Relaxed surfaces of Nb2ZrFe5 (P63mc)

Miller indices refer to the conventional cell with roughly a = 9.9 Å, c = 8.2 Å. A slab's termination, or an adsorbate's site, needn't be the most stable one. Unless it was free, the lattice is the bulk crystal's, which may come from another functional.

A (10-10) slab (60 Fe, 24 Nb and 12 Zr atoms, net moment 123.7 μB), relaxed in r2SCAN with the first 47 atoms held:
96
Lattice="8.1144 0 0 0 9.9514 0 0 0 30.8853" pbc="T T F"
Nb 4.52 0 11.894
Nb 7.573 0 11.894
Fe 6.088 2.464 11.896
Fe 6.088 7.487 11.896
Zr 4.574 4.976 11.959
Nb 7.687 4.976 11.997
Fe 2.045 1.229 12.604
Fe 2.031 3.743 12.634
Fe 2.031 6.209 12.634
Fe 2.045 8.722 12.604
Fe 0.007 2.493 13.334
Fe 4.064 2.483 13.328
Fe 0.007 7.458 13.334
Fe 4.064 7.469 13.328
Fe 6.088 1.233 14.028
Fe 6.088 8.718 14.028
Fe 6.102 3.747 14.058
Fe 6.102 6.205 14.058
Zr 0.517 0 14.703
Nb 3.63 0 14.665
Fe 2.031 2.512 14.766
Nb 0.463 4.976 14.767
Nb 3.516 4.976 14.767
Fe 2.031 7.44 14.766
Fe 6.041 0 16.118
Zr 4.574 2.543 16.171
Nb 7.687 2.576 16.152
Fe 6.102 4.976 16.186
Zr 4.574 7.408 16.171
Nb 7.687 7.375 16.152
Fe 1.984 1.318 16.879
Fe 2.031 3.745 16.902
Fe 2.031 6.207 16.902
Fe 1.984 8.634 16.879
Nb 3.987 0 17.64
Nb 8.044 0 17.64
Fe 0.007 4.976 17.634
Fe 4.064 4.976 17.646
Fe 6.041 1.318 18.401
Fe 6.088 3.745 18.378
Fe 6.088 6.207 18.378
Fe 6.041 8.634 18.401
Zr 0.517 2.543 19.108
Nb 3.63 2.576 19.127
Fe 2.045 4.976 19.093
Zr 0.517 7.408 19.108
Nb 3.63 7.375 19.127
Fe 6.098 4.976 7.441
Fe 6.151 0 7.56
Zr 4.527 2.298 7.555
Zr 4.527 7.654 7.555
Nb 7.583 2.267 7.773
Nb 7.583 7.685 7.773
Fe 2.007 3.575 8.252
Fe 2.007 6.376 8.252
Fe 2.033 1.249 8.417
Fe 2.033 8.702 8.417
Nb 4.008 4.976 8.917
Nb 8.109 4.976 8.879
Fe 0.021 0 9.042
Fe 4.07 0 9.036
Fe 6.066 3.665 9.748
Fe 6.066 6.286 9.748
Fe 6.078 1.229 9.795
Fe 6.078 8.723 9.795
Fe 2.047 0 10.516
Nb 3.635 2.427 10.491
Zr 0.518 2.468 10.538
Fe 2.013 4.976 10.535
Zr 0.518 7.484 10.538
Nb 3.635 7.525 10.491
Fe 1.989 0 19.146
Fe 6.094 2.509 20.525
Nb 4.534 4.976 20.485
Nb 7.585 4.976 20.529
Fe 6.094 7.442 20.525
Zr 4.593 0 20.559
Nb 7.694 0 20.614
Fe 2.038 1.249 21.205
Fe 2.034 3.758 21.223
Fe 2.034 6.193 21.223
Fe 2.038 8.703 21.205
Fe 0.008 2.501 21.997
Fe 4.071 2.493 21.993
Fe 0.008 7.45 21.997
Fe 4.071 7.459 21.993
Fe 6.083 3.777 22.626
Fe 6.083 6.175 22.626
Fe 6.097 1.218 22.698
Fe 6.097 8.733 22.698
Nb 3.601 4.976 23.095
Nb 0.493 0 23.164
Nb 3.439 0 23.212
Fe 2.069 2.443 23.422
Zr 0.496 4.976 23.37
Fe 2.069 7.509 23.422

A (10-10) slab (60 Fe, 24 Nb and 12 Zr atoms, net moment 122.1 μB), relaxed in r2SCAN with the first 48 atoms held:
96
Lattice="8.1144 0 0 0 9.9514 0 0 0 32.2021" pbc="T T F"
Nb 4.52 0 11.86
Nb 7.573 0 11.86
Fe 6.088 2.464 11.861
Zr 4.574 4.976 11.924
Fe 6.088 7.487 11.861
Nb 7.687 4.976 11.962
Fe 2.045 1.229 12.57
Fe 2.031 3.743 12.6
Fe 2.031 6.209 12.6
Fe 2.045 8.722 12.57
Fe 0.007 2.493 13.3
Fe 4.064 2.483 13.293
Fe 0.007 7.458 13.3
Fe 4.064 7.469 13.293
Fe 6.088 1.233 13.993
Fe 6.102 3.747 14.023
Fe 6.102 6.205 14.023
Fe 6.088 8.718 13.993
Nb 3.63 0 14.631
Zr 0.517 0 14.669
Fe 2.031 2.512 14.732
Nb 0.463 4.976 14.733
Nb 3.516 4.976 14.733
Fe 2.031 7.44 14.732
Fe 6.041 0 16.084
Zr 4.574 2.543 16.137
Nb 7.687 2.576 16.118
Zr 4.574 7.408 16.137
Nb 7.687 7.375 16.118
Fe 6.102 4.976 16.152
Fe 1.984 1.318 16.845
Fe 1.984 8.634 16.845
Fe 2.031 3.745 16.867
Fe 2.031 6.207 16.867
Nb 3.987 0 17.606
Nb 8.044 0 17.606
Fe 0.007 4.976 17.599
Fe 4.064 4.976 17.612
Fe 6.088 3.745 18.344
Fe 6.088 6.207 18.344
Fe 6.041 1.318 18.366
Fe 6.041 8.634 18.366
Fe 1.984 0 19.127
Zr 0.517 2.543 19.074
Nb 3.63 2.576 19.093
Fe 2.045 4.976 19.059
Zr 0.517 7.408 19.074
Nb 3.63 7.375 19.093
Fe 6.111 0 7.562
Zr 4.533 2.242 7.553
Zr 4.533 7.709 7.553
Nb 7.66 2.102 7.755
Nb 7.66 7.849 7.755
Fe 2.004 3.633 8.254
Fe 2.004 6.318 8.254
Fe 2.067 1.277 8.404
Fe 2.067 8.675 8.404
Nb 7.945 4.976 8.775
Nb 4.108 4.976 8.871
Fe 0.05 0 9.043
Fe 4.063 0 9.025
Fe 6.073 3.646 9.712
Fe 6.073 6.306 9.712
Fe 6.081 1.22 9.783
Fe 6.081 8.731 9.783
Fe 2.054 0 10.493
Nb 3.628 2.446 10.461
Zr 0.52 2.495 10.498
Fe 2.011 4.976 10.467
Zr 0.52 7.456 10.498
Nb 3.628 7.505 10.461
Nb 4.531 4.976 20.426
Zr 4.592 0 20.53
Fe 6.095 2.5 20.492
Nb 7.585 4.976 20.49
Fe 6.095 7.451 20.492
Nb 7.689 0 20.583
Fe 2.036 1.25 21.177
Fe 2.031 3.758 21.195
Fe 2.031 6.193 21.195
Fe 2.036 8.701 21.177
Fe 0.011 2.482 21.966
Fe 4.067 2.485 21.956
Fe 0.011 7.469 21.966
Fe 4.067 7.467 21.956
Fe 6.083 3.767 22.592
Fe 6.083 6.184 22.592
Fe 6.094 1.227 22.68
Fe 6.094 8.724 22.68
Nb 0.483 0 23.131
Nb 3.634 4.976 23.071
Nb 3.439 0 23.177
Zr 0.439 4.976 23.35
Fe 2.076 2.475 23.375
Fe 2.076 7.476 23.375
Fe 5.889 4.976 24.611

A (0001) slab (60 Fe, 24 Nb and 12 Zr atoms, net moment 130.1 μB), relaxed in r2SCAN with the first 32 atoms held:
96
Lattice="9.9514 0 0 -4.9757 8.6182 0 0 0 29.7619" pbc="T T F"
Nb 0 5.745 13.089
Nb 2.576 1.487 13.203
Nb 7.375 1.487 13.203
Nb 4.976 5.643 13.203
Nb 0 0 13.56
Fe 4.976 0.006 13.638
Fe 2.493 4.306 13.638
Fe 7.458 4.306 13.638
Zr 0 2.937 14.148
Nb 4.976 2.873 14.093
Zr -2.432 7.15 14.148
Zr 2.432 7.15 14.148
Fe 1.318 0.761 15.614
Fe 8.634 0.761 15.614
Fe 4.976 7.096 15.614
Fe 3.745 0.738 15.661
Fe 6.207 0.738 15.661
Fe 2.512 2.874 15.661
Fe 7.44 2.874 15.661
Fe -1.229 5.036 15.675
Fe 1.229 5.036 15.675
Fe 3.743 5.006 15.661
Fe 6.209 5.006 15.661
Fe 0 7.165 15.675
Nb 4.976 2.873 17.146
Nb 0 2.975 17.26
Nb -2.399 7.131 17.26
Nb 2.399 7.131 17.26
Nb 0 0 17.617
Fe -2.483 4.312 17.695
Fe 2.483 4.312 17.695
Fe 0 8.612 17.695
Fe 1.315 0.759 7.418
Fe 8.637 0.759 7.418
Fe 4.976 7.1 7.418
Fe -1.23 5.035 7.637
Fe 1.23 5.035 7.637
Fe 0 7.166 7.637
Fe 3.731 0.728 7.664
Fe 6.22 0.728 7.664
Fe 2.496 2.867 7.664
Fe 7.456 2.867 7.664
Fe 3.74 5.023 7.664
Fe 6.211 5.023 7.664
Nb 4.976 2.873 8.977
Nb 0 2.97 9.044
Nb -2.404 7.133 9.044
Nb 2.404 7.133 9.044
Nb 0 0 9.403
Fe -2.471 4.319 9.595
Fe 2.471 4.319 9.595
Fe 0 8.599 9.595
Zr 2.528 1.46 10.111
Zr 7.423 1.46 10.111
Nb 0 5.745 10.102
Zr 4.976 5.699 10.111
Fe 0 1.507 11.534
Fe -3.671 7.865 11.534
Fe 3.671 7.865 11.534
Fe 4.976 1.454 11.619
Fe -1.23 3.603 11.606
Fe 1.23 3.603 11.606
Fe 3.747 3.582 11.619
Fe 6.204 3.582 11.619
Fe -2.471 5.752 11.606
Fe 2.471 5.752 11.606
Fe -1.241 7.882 11.606
Fe 1.241 7.882 11.606
Zr 2.536 1.464 18.166
Zr 7.416 1.464 18.166
Nb 0 5.745 18.177
Zr 4.976 5.69 18.166
Fe 4.976 1.443 19.708
Fe -1.237 3.585 19.718
Fe 1.237 3.585 19.718
Fe 3.738 3.588 19.708
Fe 6.214 3.588 19.708
Fe -2.49 5.754 19.718
Fe 2.49 5.754 19.718
Fe -1.253 7.897 19.718
Fe 1.253 7.897 19.718
Fe 0 1.457 19.779
Fe -3.714 7.89 19.779
Fe 3.714 7.89 19.779
Nb 0 5.745 21.033
Nb 2.467 1.425 21.165
Nb 7.484 1.425 21.165
Nb 4.976 5.769 21.165
Fe 4.976 0.024 21.751
Fe 2.508 4.297 21.751
Fe 7.443 4.297 21.751
Nb 4.976 2.873 21.892
Nb 0 0 22.044
Zr 0 2.965 22.174
Zr -2.408 7.136 22.174
Zr 2.408 7.136 22.174

A (10-11) slab (60 Fe, 24 Nb and 12 Zr atoms, net moment 122.8 μB), relaxed in r2SCAN with the first 36 atoms held:
96
Lattice="9.9514 0 0 4.9757 11.837 0 0 0 26.6236" pbc="T T F"
Nb 4.976 6.569 11.185
Fe 2.464 2.773 11.341
Fe 7.487 2.773 11.341
Zr 9.951 6.56 11.269
Fe 2.493 5.214 11.836
Fe 7.458 5.214 11.836
Fe 4.976 11.134 11.834
Nb 9.951 11.077 11.781
Fe 7.44 7.643 12.328
Fe 12.463 7.643 12.328
Nb 9.951 3.79 12.423
Nb 4.976 3.942 12.436
Fe 1.231 1.218 12.805
Fe 3.658 1.202 12.756
Fe 6.294 1.202 12.756
Fe 8.721 1.218 12.805
Zr 7.408 10.41 13.216
Zr 12.495 10.41 13.216
Nb 4.976 8.662 13.408
Nb 9.951 8.666 13.561
Fe 3.743 6.091 13.789
Fe 6.209 6.091 13.789
Fe 8.722 6.079 13.819
Fe 11.181 6.079 13.819
Zr 2.432 3.493 14.157
Zr 7.519 3.493 14.157
Fe 9.951 11.377 14.32
Fe 4.976 11.468 14.318
Nb 4.976 2.021 14.735
Fe 9.951 2.07 14.796
Fe 7.469 7.99 14.794
Fe 12.434 7.99 14.794
Fe 4.976 4.537 15.188
Fe 9.951 4.529 15.279
Nb 2.399 0.693 15.495
Nb 7.552 0.693 15.495
Nb 9.951 3.081 7.94
Nb 4.976 3.287 7.876
Fe 3.685 0.518 8.008
Fe 6.267 0.518 8.008
Fe 1.243 0.577 8.048
Fe 8.709 0.577 8.048
Zr 7.297 9.785 8.268
Zr 12.606 9.785 8.268
Fe 4.976 5.954 8.425
Fe 9.951 5.789 8.455
Nb 9.951 8.2 8.649
Fe 2.488 2.444 8.895
Fe 7.464 2.444 8.895
Fe 4.976 8.261 8.967
Fe 9.951 10.706 9.248
Fe 4.976 10.788 9.395
Nb 7.416 6.905 9.569
Nb 12.487 6.905 9.569
Fe 8.711 4.346 9.883
Fe 11.192 4.346 9.883
Fe 3.722 4.385 9.853
Fe 6.23 4.385 9.853
Zr 4.976 1.768 10.236
Nb 9.951 1.709 10.294
Nb 2.41 0.05 10.518
Nb 7.542 0.05 10.518
Fe 8.65 9.118 10.752
Fe 11.253 9.118 10.752
Fe 6.224 9.192 10.858
Fe 13.679 9.192 10.858
Fe 6.201 9.925 15.77
Fe 8.709 9.919 15.789
Fe 11.194 9.919 15.789
Fe 13.702 9.925 15.77
Nb 9.951 7.243 16.063
Zr 4.976 7.256 16.07
Nb 2.458 5.608 16.397
Nb 7.493 5.608 16.397
Fe 3.641 2.901 16.814
Fe 6.311 2.901 16.814
Fe 8.741 2.933 16.759
Fe 11.162 2.933 16.759
Nb 9.951 0.377 17.067
Fe 7.444 8.349 17.229
Fe 12.459 8.349 17.229
Zr 4.976 0.363 17.282
Fe 9.951 4.921 17.668
Fe 7.403 10.793 17.765
Fe 12.5 10.793 17.765
Nb 4.976 4.756 17.859
Nb 9.951 9.232 18.072
Nb 4.976 9.41 18.125
Fe 2.36 1.351 18.168
Fe 7.591 1.351 18.168
Fe 3.688 6.814 18.648
Fe 6.263 6.814 18.648
Fe 8.716 6.813 18.579
Fe 11.187 6.813 18.579
Zr 2.13 4.187 18.976
Zr 7.821 4.187 18.976
